Relaxed surfaces of Ta2LiN3 (Pnma)

Miller indices refer to the conventional cell with roughly a = 15.3 Å, b = 3.0 Å, c = 5.2 Å. A slab's termination, or an adsorbate's site, needn't be the most stable one. Unless it was free, the lattice is the bulk crystal's, which may come from another functional.

A (011) slab (16 Li, 48 N and 32 Ta atoms), relaxed in r2SCAN:
96
Lattice="6.0394 0 0 0 15.3308 0 0 0 27.9303" pbc="T T F"
Ta 0.792 11.424 7.698
Ta 3.812 11.572 7.698
N 2.357 10.179 8.34
N 5.311 10.157 8.323
N 2.291 12.839 8.323
N 5.377 12.817 8.34
Li 0.723 8.729 9.169
Li 3.743 14.267 9.169
Ta 3.864 8.995 9.328
Ta 0.844 14.001 9.328
N 2.051 0.118 9.864
N 5.071 7.547 9.864
N 2.335 7.778 10.112
Ta 2.309 11.531 10.149
Ta 5.329 11.465 10.149
N 5.355 15.218 10.112
Li 3.673 1.162 10.804
Li 0.654 6.504 10.804
Ta 0.789 1.209 10.99
Ta 3.809 6.456 10.99
N 3.825 10.129 10.978
N 0.769 10.216 11.028
N 3.788 12.78 11.028
N 0.805 12.868 10.978
N 5.238 2.447 11.718
N 2.125 2.536 11.677
N 5.145 5.129 11.677
N 2.218 5.219 11.718
Ta 2.133 8.939 11.759
Ta 5.153 14.058 11.759
Li 5.282 8.82 11.909
Li 2.263 14.177 11.909
Ta 3.67 3.782 12.487
Ta 0.651 3.883 12.487
N 0.643 0.096 12.579
N 3.662 7.57 12.579
N 0.814 7.748 12.719
N 3.834 15.248 12.719
Ta 3.799 11.435 12.789
Ta 0.779 11.562 12.789
Li 2.189 1.144 13.481
Ta 5.228 1.326 13.514
Ta 2.208 6.34 13.514
Li 5.209 6.521 13.481
N 2.285 10.142 13.618
N 5.322 10.216 13.649
N 2.302 12.78 13.649
N 5.305 12.854 13.618
N 3.668 2.477 14.312
N 0.631 2.55 14.281
N 3.651 5.115 14.281
N 0.648 5.189 14.312
Li 3.764 8.81 14.45
Ta 0.725 8.991 14.417
Ta 3.745 14.005 14.417
Li 0.744 14.186 14.45
Ta 2.154 3.769 15.141
Ta 5.174 3.896 15.141
N 5.139 0.083 15.212
N 2.12 7.583 15.212
N 5.311 7.761 15.351
Ta 2.283 11.447 15.443
Ta 5.302 11.549 15.443
N 2.291 15.235 15.351
Li 0.671 1.154 16.021
Li 3.69 6.511 16.021
Ta 3.82 1.273 16.171
Ta 0.8 6.392 16.171
N 0.716 10.112 16.213
N 3.735 12.884 16.213
N 3.828 10.202 16.254
N 0.808 12.795 16.254
N 5.185 2.551 16.902
N 2.165 5.115 16.902
Ta 5.164 8.874 16.941
Ta 2.145 14.122 16.941
N 2.128 2.463 16.952
N 5.148 5.202 16.952
Li 2.28 8.827 17.126
Li 5.299 14.169 17.126
N 3.618 0.113 17.818
Ta 0.624 3.8 17.781
Ta 3.644 3.866 17.781
N 0.599 7.553 17.818
N 3.902 7.784 18.066
N 0.883 15.213 18.066
Ta 2.089 1.33 18.602
Ta 5.109 6.336 18.602
Li 5.23 1.064 18.761
Li 2.21 6.601 18.761
N 0.642 2.491 19.607
N 3.596 2.514 19.59
N 0.576 5.151 19.59
N 3.662 5.174 19.607
Ta 5.161 3.759 20.232
Ta 2.141 3.907 20.232

A (511) slab (24 Li, 72 N and 48 Ta atoms), relaxed in r2SCAN:
144
Lattice="6.0394 0 0 1.5817 20.1764 0 0 0 29.0058" pbc="T T F"
N 2.246 20.051 7.637
Ta 2.339 18.156 8.273
N 2.098 16.187 8.452
Ta 5.253 0.437 9.003
Ta 2.135 0.547 9.044
Li 2.274 14.171 9.039
N 3.756 2.018 9.167
N 0.651 2.017 9.264
N 0.532 5.03 9.339
Li 2.149 3.644 9.383
N 3.725 10.85 9.429
N 6.81 18.481 9.427
Ta 5.304 3.451 9.503
N 3.771 18.531 9.462
Li 2.237 6.414 9.623
N 3.847 5.041 9.697
N 0.756 8.018 9.848
Ta 5.397 6.49 9.875
N 3.857 8 9.958
Li 3.714 16.146 9.966
Ta 2.38 9.471 10.146
Ta 6.984 16.305 10.058
Ta 5.272 9.551 10.24
N 3.837 14.033 10.449
N 6.774 14.418 10.453
Ta 5.264 18.864 10.915
Ta 3.774 12.169 10.95
Ta 2.233 18.97 11.044
N 2.165 0.341 11.194
N 5.179 0.286 11.179
Li 6.778 12.164 11.222
Ta 3.728 1.713 11.338
N 5.266 16.699 11.321
N 5.168 3.271 11.432
N 2.234 16.774 11.425
Li 0.676 1.907 11.459
N 0.796 9.986 11.59
N 2.335 3.319 11.659
Li 0.747 4.671 11.742
Ta 3.644 4.848 11.68
N 3.831 9.945 11.744
Ta 5.308 14.586 11.78
N 2.288 6.298 11.944
N 5.332 6.262 11.865
Li 2.225 14.457 11.917
Ta 0.816 7.823 12.102
Ta 3.824 7.854 12.186
N 2.364 12.358 12.419
N 5.178 12.614 12.391
Ta 3.739 17.124 12.894
Ta 2.239 10.391 12.998
Ta 6.728 17.191 12.96
N 5.242 18.718 13.107
Li 5.301 10.467 13.168
N 2.235 18.751 13.185
Ta 2.267 0.019 13.333
Li 5.204 0.183 13.423
N 3.63 1.552 13.423
N 3.75 14.987 13.351
N 6.69 15.051 13.362
N 0.825 1.598 13.635
Li 5.275 2.976 13.615
Ta 2.216 3.117 13.726
N 2.305 8.299 13.68
N 5.334 8.253 13.659
Li 6.742 12.864 13.831
N 0.798 4.587 13.923
N 3.804 4.558 13.86
Ta 3.799 12.927 13.975
Ta 5.328 6.092 14.094
Ta 2.319 6.167 14.158
N 0.848 10.649 14.512
N 3.668 10.943 14.494
Ta 2.196 15.426 14.847
Ta 5.227 15.501 14.911
Ta 0.716 8.665 15.031
N 3.717 17.006 15.083
N 6.751 17.034 15.146
Li 3.813 8.729 15.175
N 2.21 13.293 15.326
N 5.221 13.339 15.347
Ta 2.299 18.475 15.28
Li 5.279 18.617 15.391
N 3.69 19.994 15.371
Li 3.769 1.233 15.583
N 3.865 6.541 15.644
N 6.925 20.04 15.583
Ta 0.666 1.398 15.673
N 0.765 6.606 15.655
N 2.281 2.841 15.821
Li 5.254 11.126 15.838
N 5.312 2.874 15.899
Ta 3.827 4.402 16.046
Ta 2.276 11.201 16.008
Ta 0.776 4.469 16.112
N 5.377 8.978 16.615
N 2.151 9.235 16.586
Ta 6.731 13.738 16.82
Ta 3.699 13.769 16.904
Li 2.29 7.135 17.089
N 2.228 15.295 17.062
N 5.223 15.33 17.141
Ta 5.247 7.007 17.225
N 6.723 11.648 17.262
Ta 6.91 16.744 17.325
Li 3.768 16.921 17.264
N 2.18 18.274 17.347
N 3.719 11.606 17.416
Li 3.839 19.685 17.547
N 2.281 4.819 17.581
N 5.387 18.322 17.574
N 5.289 4.893 17.685
Ta 6.826 19.88 17.668
N 0.769 1.075 17.812
N 3.794 1.13 17.826
Li 3.776 9.428 17.784
Ta 2.283 2.623 17.962
Ta 5.29 2.729 18.091
Ta 0.741 9.423 18.055
N 3.78 7.175 18.553
N 0.678 7.56 18.557
Ta 5.282 12.042 18.766
Ta 3.571 5.288 18.948
Ta 2.136 12.122 18.859
Li 0.802 5.447 19.04
N 6.698 13.593 19.048
Ta 5.157 15.102 19.131
N 3.759 13.575 19.158
N 6.707 16.552 19.309
Li 2.278 15.178 19.383
N 0.744 3.062 19.544
Ta 5.25 18.142 19.503
N 3.745 3.112 19.579
N 6.83 10.742 19.577
Li 2.366 17.949 19.623
N 3.983 16.563 19.667
N 3.864 19.576 19.742
N 6.799 19.574 19.838
Ta 0.798 0.87 19.961
Ta 3.72 0.979 20.003
Li 2.241 7.422 19.967
N 2.417 5.406 20.553
Ta 2.177 3.437 20.733
N 2.269 1.542 21.369

A (201) slab (12 Li, 36 N and 24 Ta atoms), relaxed in r2SCAN:
72
Lattice="3.034 0 0 0 18.5502 0 0 0 27.2288" pbc="T T F"
Li 2.276 12.437 7.589
N 0.759 17.192 7.613
N 2.276 2.018 8.102
N 2.276 4.864 8.09
Li 0.759 6.581 8.182
Ta 0.759 0.468 8.337
N 2.276 8.378 8.317
Ta 0.759 9.861 8.326
N 2.276 14.369 8.329
Ta 0.759 3.633 8.362
Ta 2.276 16.342 8.745
N 0.759 11.857 8.909
Ta 0.759 13.801 9.611
N 2.276 18.428 9.652
N 0.759 15.865 10.107
N 0.759 3.531 10.31
Li 2.276 5.203 10.283
Ta 2.276 8.111 10.304
Ta 2.276 1.909 10.402
N 0.759 6.753 10.408
N 0.759 9.665 10.445
Ta 2.276 11.266 10.448
N 2.276 13.392 11.081
Li 0.759 17.721 11.088
Li 2.276 15.495 11.661
N 0.759 1.347 11.85
Ta 0.759 3.461 12.479
N 2.276 5.037 12.473
N 2.276 7.924 12.494
Ta 0.759 12.812 12.55
Ta 0.759 6.565 12.616
Li 0.759 9.529 12.623
N 2.276 11.198 12.596
N 2.276 17.362 12.678
Ta 2.276 0.886 13.304
N 0.759 14.819 13.282
N 2.276 2.821 13.947
Ta 0.759 16.754 13.924
N 0.759 0.278 14.55
N 0.759 6.442 14.632
Li 2.276 8.111 14.606
Ta 2.276 11.075 14.612
Ta 2.276 4.828 14.679
N 0.759 9.716 14.735
Ta 2.276 14.179 14.749
N 0.759 12.603 14.756
N 2.276 16.293 15.379
Li 0.759 2.145 15.568
N 0.759 4.248 16.148
Li 2.276 18.469 16.141
Ta 0.759 6.374 16.781
N 2.276 7.975 16.784
N 2.276 10.887 16.821
Ta 0.759 15.731 16.827
Ta 0.759 9.529 16.924
Li 0.759 12.437 16.946
N 2.276 14.109 16.919
N 2.276 1.775 17.122
Ta 2.276 3.839 17.618
N 0.759 17.762 17.577
N 2.276 5.783 18.319
Ta 0.759 1.298 18.484
N 0.759 3.271 18.9
Ta 2.276 7.779 18.903
N 0.759 9.262 18.912
Ta 2.276 14.007 18.867
Ta 2.276 17.172 18.892
Li 2.276 11.059 19.047
N 0.759 12.777 19.139
N 0.759 15.622 19.127
N 2.276 0.448 19.615
Li 0.759 5.203 19.639

A (101) slab (12 Li, 36 N and 24 Ta atoms), relaxed in r2SCAN:
72
Lattice="3.034 0 0 0 16.1958 0 0 0 29.8589" pbc="T T F"
Ta 2.276 13.968 7.623
N 0.759 15.345 7.789
Li 2.276 8.374 7.876
Li 2.276 0.686 8.126
N 0.759 12.861 8.627
N 0.759 2.281 8.859
N 0.759 7.564 8.904
N 2.276 10.122 8.923
Ta 2.276 3.554 9.407
N 0.759 5.002 9.642
Ta 2.276 11.988 9.911
Ta 0.759 14.721 9.924
Ta 0.759 9.31 9.984
Ta 2.276 6.53 10.055
N 2.276 16.189 10.321
Ta 0.759 1.347 10.85
N 0.759 11.109 11.053
N 2.276 13.689 11.128
N 2.276 2.85 11.18
N 2.276 8.414 11.258
Li 0.759 4.361 11.779
N 2.276 5.917 12.11
Li 2.276 10.301 12.419
Li 0.759 12.653 12.412
Ta 2.276 15.429 12.418
Ta 0.759 7.473 12.513
N 0.759 0.809 12.792
Li 2.276 2.445 13.219
N 0.759 14.496 13.672
N 0.759 3.92 13.79
N 0.759 9.229 13.766
N 2.276 11.841 13.844
Ta 2.276 5.289 14.065
N 0.759 6.711 14.604
Ta 0.759 0.19 14.843
Ta 0.759 10.932 14.885
Ta 2.276 8.228 15.016
Ta 2.276 13.682 14.974
N 2.276 1.708 15.255
Ta 0.759 3.129 15.794
N 0.759 12.773 16.015
N 2.276 4.499 16.069
N 2.276 15.386 16.093
N 2.276 10.118 16.187
Li 0.759 5.974 16.64
N 2.276 7.609 17.067
Ta 2.276 0.945 17.346
Ta 0.759 9.185 17.441
Li 2.276 11.961 17.447
Li 0.759 14.313 17.44
N 0.759 2.501 17.749
Li 2.276 4.058 18.079
N 0.759 0.005 18.601
N 0.759 5.569 18.679
N 0.759 10.925 18.731
N 2.276 13.505 18.806
Ta 2.276 7.072 19.009
N 0.759 8.426 19.538
Ta 0.759 1.888 19.804
Ta 2.276 9.894 19.935
Ta 0.759 12.626 19.947
Ta 2.276 15.304 19.875
N 2.276 3.416 20.217
Ta 0.759 4.865 20.451
N 0.759 14.493 20.936
N 2.276 0.854 20.955
N 2.276 6.138 21
N 2.276 11.753 21.232
Li 0.759 7.732 21.733
Li 0.759 0.044 21.983
N 2.276 9.27 22.07
Ta 0.759 10.646 22.236

A (311) slab (20 Li, 60 N and 40 Ta atoms), relaxed in r2SCAN:
120
Lattice="6.0394 0 0 -1.4667 17.2329 0 0 0 27.2501" pbc="T T F"
N 0.701 9.514 7.525
N 0.956 12.869 7.797
N 2.206 15.75 8.282
Ta -0.642 8.342 8.514
N 3.754 6.855 8.56
Ta 2.233 8.438 8.594
Li 5.228 5.239 8.693
N 0.813 6.862 8.67
Ta 0.79 11.189 8.676
N 3.525 3.834 8.758
Ta 2.356 5.377 8.941
Ta 2.027 13.942 9.003
Li 5.134 2.468 9.117
N 0.795 3.93 9.105
Li 3.678 11.055 9.136
Li -0.816 13.651 9.159
N 0.704 0.867 9.312
Ta 2.266 2.33 9.279
N 3.63 0.905 9.388
Ta 0.713 16.55 9.491
Ta 3.653 16.584 9.492
N 3.799 9.164 9.809
N 0.802 9.162 9.975
N -0.673 11.691 10.021
N 2.146 11.93 10.054
N 0.673 14.515 10.343
N 3.668 14.569 10.32
Ta 3.815 7.181 10.799
N 2.289 5.606 10.933
Ta 0.782 7.226 10.875
N 5.282 5.662 11.009
Ta 0.595 4.182 11.066
Ta -0.785 9.877 11.059
N 2.113 2.597 11.204
Li 3.741 4.026 11.183
Li 2.255 10.02 11.242
Li 3.69 12.532 11.311
N 5.322 2.702 11.418
Ta 0.68 1.064 11.485
Li 3.665 1.276 11.533
Ta 0.778 12.558 11.456
N 0.655 16.848 11.622
N 3.684 16.914 11.622
Ta -0.859 15.241 11.726
Ta 2.179 15.336 11.788
N 2.292 7.945 12.201
N 5.313 8.01 12.211
N 0.615 10.787 12.414
N 3.844 10.504 12.477
N -0.836 13.265 12.699
N 2.159 13.334 12.715
Ta 2.289 5.954 13.133
Ta 5.304 6.047 13.191
N 0.759 4.414 13.277
N 3.794 4.455 13.341
Li 2.243 2.815 13.413
Ta 3.721 8.707 13.436
N 0.579 1.382 13.521
Ta 5.226 2.994 13.477
Li 0.748 8.816 13.548
N 3.821 1.474 13.729
Li 2.185 11.273 13.702
Li 2.157 0.041 13.837
Ta -0.788 11.382 13.814
Ta 3.746 17.095 13.773
N -0.86 15.634 13.909
N 2.175 15.675 13.974
Ta 3.669 14.042 14.059
Ta 0.645 14.135 14.117
N 0.775 6.755 14.535
N 3.769 6.824 14.551
N 2.319 9.302 14.836
N 5.129 9.585 14.773
N 0.642 12.144 15.049
N 3.66 12.079 15.039
Ta 0.754 4.753 15.462
Ta 3.792 4.848 15.524
N 2.279 3.241 15.628
N 5.288 3.175 15.628
Li 0.735 1.58 15.717
N 5.117 0.154 15.832
Ta 3.72 1.792 15.765
Ta 2.155 7.531 15.794
Li 5.283 7.557 15.939
N 2.287 0.259 16.046
Li 0.679 10.069 16.008
Li -0.807 16.063 16.067
Ta 3.719 10.212 16.191
N 3.691 14.427 16.241
Ta 2.338 15.906 16.184
N 0.644 14.483 16.317
Ta 2.151 12.863 16.375
Ta -0.882 12.908 16.451
N 5.305 5.52 16.93
N 2.261 5.574 16.907
N 0.788 8.159 17.196
N 3.606 8.398 17.229
N 2.131 10.927 17.275
N -0.866 10.925 17.441
Ta 2.22 3.539 17.759
Ta 5.32 3.504 17.758
N 0.771 1.951 17.862
N 3.697 1.989 17.938
Ta 2.134 0.526 17.971
Li 5.306 0.388 18.134
Li 3.75 6.438 18.091
Li -0.745 9.034 18.114
N 2.139 16.159 18.145
Ta 0.907 6.147 18.247
Ta 0.578 14.712 18.31
N -0.591 16.255 18.492
Ta 2.143 8.9 18.574
N 2.12 13.227 18.58
Li 3.744 14.85 18.557
Ta 0.701 11.651 18.656
Ta 3.575 11.746 18.736
N -0.82 13.234 18.69
N 0.728 4.339 18.968
N 1.978 7.22 19.453
N 2.233 10.575 19.725

A (100) slab (4 Li, 12 N and 8 Ta atoms), relaxed in r2SCAN:
24
Lattice="3.034 0 0 0 5.222 0 0 0 30.0284" pbc="T T F"
N 2.276 3.995 7.545
Ta 0.759 4.553 8.571
Li 2.276 2.265 8.732
N 2.276 0.493 9.794
N 0.759 3.11 9.884
Ta 0.759 1.373 11.14
Ta 2.276 4.016 11.237
N 2.276 0.515 12.482
N 0.759 3.113 12.544
Ta 2.276 2.141 13.712
Li 0.759 4.825 13.898
N 0.759 1.439 14.908
N 2.276 3.783 15.121
Li 2.276 0.397 16.131
Ta 0.759 3.08 16.316
N 2.276 2.109 17.485
N 0.759 4.707 17.547
Ta 0.759 1.206 18.792
Ta 2.276 3.849 18.889
N 2.276 2.112 20.144
N 0.759 4.729 20.234
Li 0.759 2.957 21.296
Ta 2.276 0.669 21.457
N 0.759 1.227 22.483

A (101) slab (12 Li, 36 N and 24 Ta atoms), relaxed in r2SCAN:
72
Lattice="3.034 0 0 0 16.1958 0 0 0 29.8589" pbc="T T F"
Ta 2.276 13.934 7.637
Li 0.759 10.914 7.673
N 0.759 15.29 7.802
Li 2.276 0.672 8.144
N 0.759 12.815 8.679
N 2.276 10.188 8.826
N 0.759 2.219 8.862
N 0.759 7.478 8.965
Ta 2.276 3.507 9.4
N 0.759 4.938 9.632
Ta 0.759 9.188 9.827
Ta 2.276 6.498 10.037
Ta 2.276 11.98 10.043
Ta 0.759 14.691 9.956
N 2.276 16.164 10.335
Ta 0.759 1.317 10.867
N 0.759 11.09 11.072
N 2.276 2.81 11.178
N 2.276 8.399 11.188
N 2.276 13.688 11.192
Li 0.759 4.349 11.769
N 2.276 5.9 12.095
Li 2.276 10.241 12.382
Ta 2.276 15.431 12.445
Ta 0.759 7.468 12.48
Li 0.759 12.645 12.471
N 0.759 0.806 12.817
Li 2.276 2.441 13.233
N 0.759 9.229 13.735
N 0.759 14.502 13.701
N 0.759 3.915 13.789
N 2.276 11.847 13.839
Ta 2.276 5.285 14.048
N 0.759 6.714 14.579
Ta 0.759 0.192 14.873
Ta 0.759 10.926 14.855
Ta 2.276 8.226 14.986
Ta 2.276 13.688 15.004
N 2.276 1.705 15.28
Ta 0.759 3.133 15.811
N 0.759 12.767 16.019
N 2.276 4.504 16.07
N 2.276 15.386 16.124
N 2.276 10.113 16.158
Li 0.759 5.978 16.626
N 2.276 7.613 17.042
Ta 2.276 0.951 17.379
Ta 0.759 9.183 17.414
Li 2.276 11.969 17.388
Li 0.759 14.374 17.477
N 0.759 2.519 17.764
Li 2.276 4.069 18.09
N 0.759 0.02 18.671
N 0.759 5.608 18.681
N 0.759 10.926 18.666
N 2.276 13.524 18.787
Ta 2.276 7.101 18.992
N 0.759 8.451 19.524
Ta 0.759 1.921 19.822
Ta 0.759 12.635 19.816
Ta 2.276 9.923 19.903
Ta 2.276 15.426 20.032
N 2.276 3.481 20.227
Ta 0.759 4.911 20.459
N 2.276 0.941 20.893
N 2.276 6.199 20.997
N 0.759 14.426 21.033
N 2.276 11.799 21.18
Li 0.759 7.746 21.715
N 2.276 9.325 22.057
Ta 0.759 10.68 22.222
Li 2.276 13.7 22.186

A (611) slab (24 Li, 72 N and 48 Ta atoms), relaxed in r2SCAN:
144
Lattice="6.0394 0 0 -2.9335 21.9725 0 0 0 27.2613" pbc="T T F"
N -2.244 21.383 7.646
N 3.603 17.476 8.135
Ta -2.178 19.43 8.134
N -0.532 6.621 8.165
Li 3.891 8.012 8.5
Ta 0.61 8.09 8.622
N 2.278 9.381 8.636
Li 3.745 15.222 8.566
N -0.719 9.492 8.755
N 3.888 12.78 8.761
Ta 2.331 21.831 9.066
Ta -0.803 21.92 9.085
Ta 3.77 10.894 9.184
N 3.773 1.404 9.347
N -0.738 19.721 9.349
N 2.309 19.678 9.324
N 0.667 1.4 9.439
Ta 0.821 10.864 9.391
Li -0.788 17.303 9.634
Li 2.184 3.011 9.713
Ta 5.333 2.8 9.793
N 0.575 4.355 9.826
Ta 2.485 17.442 9.77
Ta -0.726 5.792 9.931
N -0.65 15.267 9.947
N 3.857 4.398 10.03
N 2.273 15.558 10.023
Ta -0.864 13.347 10.178
Li 2.237 5.685 10.274
Li 2.296 13.398 10.341
N 0.773 7.391 10.49
N 3.851 7.411 10.593
N 2.271 11.089 10.736
N -0.702 11.16 10.738
Ta 0.761 19.951 10.827
Ta 2.338 8.876 10.925
Ta -0.736 8.966 11.022
Ta -2.267 20.041 10.957
N 0.781 17.776 11.07
N -2.266 17.83 11.173
N 2.249 21.526 11.204
N -0.747 21.568 11.231
Ta 0.77 15.589 11.327
Ta 3.718 0.975 11.514
Li 3.741 15.526 11.512
Li 0.681 1.119 11.62
N 5.167 2.505 11.689
N 3.877 13.412 11.77
N 0.661 13.651 11.783
N 2.356 2.545 11.909
Li 0.752 3.962 12.004
Ta 3.731 4.146 12.088
Ta 3.811 11.402 12.096
N 5.3 5.508 12.303
Li 0.805 11.519 12.277
N 2.287 5.511 12.389
N 0.811 9.176 12.487
N 3.797 9.228 12.525
Ta 0.777 6.99 12.711
Ta -0.756 18.071 12.667
Ta 2.235 18.124 12.741
Ta 3.827 7.068 12.753
N -0.736 15.912 12.951
N 2.198 15.987 12.982
N 0.748 19.638 13.009
N -2.271 19.657 13.098
Li 2.246 13.763 13.174
Ta -0.696 13.786 13.329
Ta -0.676 21.056 13.362
Li 2.272 21.229 13.424
N 3.628 0.64 13.527
N 2.364 11.506 13.641
N -0.839 11.767 13.62
N 0.83 0.66 13.735
Li 5.291 2.043 13.837
Ta 2.2 2.217 13.899
Ta 2.22 9.487 13.932
Li -0.722 9.51 14.087
N 3.796 3.616 14.164
N 0.776 3.635 14.252
N -0.674 7.286 14.279
N 2.26 7.36 14.31
Ta 5.329 5.149 14.521
Ta 3.736 16.205 14.508
Ta 2.28 5.201 14.594
Ta 0.747 16.283 14.551
N 3.766 14.045 14.737
N 0.713 14.097 14.774
N -0.763 17.762 14.872
Li 0.719 11.754 14.984
N 2.263 17.765 14.958
Ta 3.753 11.87 15.165
Ta -2.207 19.127 15.173
Li 0.772 19.311 15.258
N -0.832 20.727 15.352
N 0.864 9.622 15.478
N 3.687 9.861 15.492
Li 3.777 0.181 15.641
N 2.396 20.768 15.572
Ta 0.739 0.325 15.748
Li 3.822 7.747 15.749
Ta 0.754 7.684 15.934
N 2.271 1.705 16.03
N 5.314 1.747 16.058
N 3.79 5.443 16.088
N 0.743 5.497 16.191
Ta 2.26 14.307 16.24
Ta 3.791 3.231 16.305
Ta -0.814 14.397 16.336
Ta 0.763 3.322 16.435
N 2.227 12.113 16.523
N -0.747 12.184 16.526
N 3.713 15.861 16.669
N 0.752 15.882 16.771
Li -0.771 9.875 16.92
Li -0.712 17.587 16.987
Ta 2.388 9.925 17.083
N -0.749 7.715 17.238
N -2.333 18.874 17.231
N 2.174 8.006 17.315
Ta 2.25 17.481 17.331
N 0.949 18.918 17.435
Ta 5.079 5.831 17.491
Li -0.66 20.262 17.548
Ta 2.231 20.472 17.469
Li 2.313 5.97 17.628
N 0.857 21.873 17.823
N 2.263 3.552 17.913
N 5.254 3.595 17.937
Ta 0.704 12.409 17.871
N -2.249 21.869 17.914
Ta 3.794 12.378 18.078
Ta 2.327 1.353 18.176
Ta 5.232 1.442 18.195
N 3.676 10.493 18.5
N 2.243 13.781 18.507
N -0.754 13.892 18.625
Ta 0.915 15.183 18.64
Li 3.819 8.05 18.695
Li 3.673 15.261 18.761
Ta 3.703 3.842 19.128
N 3.96 5.797 19.126
N 2.056 16.652 19.097
N 3.769 1.889 19.615
